Relaxed surfaces of KRbCo2Ni4O12 (C2/m)

Miller indices refer to the conventional cell with roughly a = 4.8 Å, b = 8.4 Å, c = 13.5 Å, beta = 104.4°. A slab's termination, or an adsorbate's site, needn't be the most stable one. Unless it was free, the lattice is the bulk crystal's, which may come from another functional.

A (001) slab (4 Co, 2 K, 8 Ni, 24 O and 2 Rb atoms), relaxed in r2SCAN+U:
40
Lattice="4.8227 0 0 0 8.354 0 0 0 28.9708" pbc="T T F"
Rb 1.682 4.177 8.244
O 2.48 0 10.322
O 0.034 1.424 10.324
O 2.441 2.772 10.343
O 0.051 4.177 10.346
O 2.441 5.582 10.343
O 0.034 6.93 10.324
Co 0.848 0 11.269
Ni 3.26 1.388 11.283
Ni 0.841 2.777 11.312
Co 3.252 4.177 11.324
Ni 0.841 5.577 11.312
Ni 3.26 6.966 11.283
O 4.038 0 12.238
O 1.658 1.401 12.251
O 4.071 2.757 12.271
O 1.626 4.177 12.283
O 4.071 5.597 12.271
O 1.658 6.953 12.251
K 2.424 0 14.476
K 4.81 4.177 14.495
O 0.786 0 16.688
O 3.163 1.42 16.699
O 0.753 2.776 16.719
O 3.196 4.177 16.733
O 0.753 5.578 16.719
O 3.163 6.934 16.699
Co 3.982 0 17.647
Ni 1.57 1.4 17.659
Ni 3.974 2.789 17.688
Co 1.563 4.177 17.702
Ni 3.974 5.565 17.688
Ni 1.57 6.954 17.659
O 2.361 0 18.624
O 4.793 1.405 18.628
O 2.377 2.753 18.647
O 4.754 4.177 18.649
O 2.377 5.601 18.647
O 4.793 6.949 18.628
Rb 0.729 0 20.727

A (001) slab (2 Co, 1 K, 4 Ni, 12 O and 1 Rb atoms), relaxed in r2SCAN+U with the first 7 atoms held:
20
Lattice="4.823 0 0 2.4119 4.1767 0 0 0 26.5864" pbc="T T F"
Co 4.407 0.721 11.299
Ni 1.994 2.113 11.299
Ni 4.408 3.507 11.299
O 2.777 0.722 12.263
O 5.221 2.132 12.263
O 2.81 3.486 12.262
K 3.617 2.088 14.485
Rb 2.785 3.53 8.228
O 1.211 0.731 10.315
O 3.599 2.121 10.316
O 5.996 3.493 10.315
O 4.428 0.684 16.611
O 2.014 2.056 16.612
O 4.447 3.46 16.612
Ni 2.825 0.673 17.58
Ni 5.239 2.067 17.58
Co 2.825 3.46 17.6
O 1.226 0.687 18.516
O 3.638 2.053 18.513
O 6.027 3.459 18.516

A (001) slab (8 Co, 4 K, 16 Ni, 48 O and 4 Rb atoms), relaxed in r2SCAN+U:
80
Lattice="8.3533 0 0 0.0009 9.6461 0 0 0 28.9708" pbc="T T F"
Rb 0.67 2.743 8.189
Rb 4.804 6.938 8.229
O 0.686 1.239 10.348
O 3.449 1.205 10.326
O 6.222 1.237 10.33
O 2.031 3.639 10.342
O 7.639 3.607 10.339
O 4.864 3.651 10.329
O 0.686 6.046 10.324
O 3.449 6.022 10.335
O 6.217 6.056 10.336
O 7.62 8.435 10.326
O 2.05 8.468 10.329
O 4.862 8.472 10.341
Ni 2.066 0.416 11.294
Ni 4.843 0.426 11.286
Co 7.625 0.414 11.293
Ni 0.667 2.827 11.334
Co 3.456 2.828 11.29
Ni 6.235 2.83 11.29
Ni 2.054 5.245 11.295
Ni 4.843 5.236 11.306
Co 7.634 5.243 11.294
Ni 0.666 7.652 11.277
Co 3.448 7.656 11.307
Ni 6.241 7.658 11.306
O 4.866 2.016 12.249
O 2.051 2.011 12.273
O 7.62 2.042 12.273
O 0.687 4.439 12.273
O 6.218 4.427 12.261
O 3.453 4.456 12.262
O 2.035 6.837 12.254
O 4.862 6.839 12.273
O 7.632 6.871 12.254
O 0.688 9.24 12.252
O 3.451 9.289 12.258
O 6.219 9.254 12.259
K 6.255 1.204 14.488
K 2.089 3.617 14.485
K 6.276 6.031 14.483
K 2.089 8.44 14.485
O 2.142 0.398 16.717
O 4.898 0.363 16.717
O 7.669 0.396 16.698
O 0.725 2.779 16.709
O 3.49 2.796 16.698
O 6.313 2.808 16.71
O 2.127 5.223 16.698
O 4.91 5.192 16.698
O 7.665 5.219 16.721
O 0.728 7.592 16.713
O 3.49 7.64 16.718
O 6.313 7.627 16.712
Ni 3.511 4.407 17.637
Ni 2.123 1.99 17.675
Co 4.897 1.991 17.677
Ni 7.688 1.999 17.665
Co 0.721 4.407 17.68
Ni 6.296 4.405 17.68
Ni 2.112 6.819 17.677
Co 4.906 6.821 17.677
Ni 7.687 6.808 17.685
Co 0.73 9.225 17.664
Ni 3.512 9.229 17.694
Ni 6.291 9.223 17.665
O 0.729 1.213 18.636
O 3.491 1.188 18.647
O 6.314 1.178 18.635
O 2.146 3.596 18.628
O 4.891 3.627 18.632
O 7.667 3.584 18.642
O 0.728 6.03 18.645
O 3.491 5.996 18.623
O 6.308 5.998 18.641
O 2.128 8.413 18.641
O 4.911 8.446 18.645
O 7.669 8.408 18.63
Rb 7.726 0.296 20.742
Rb 3.507 4.492 20.782
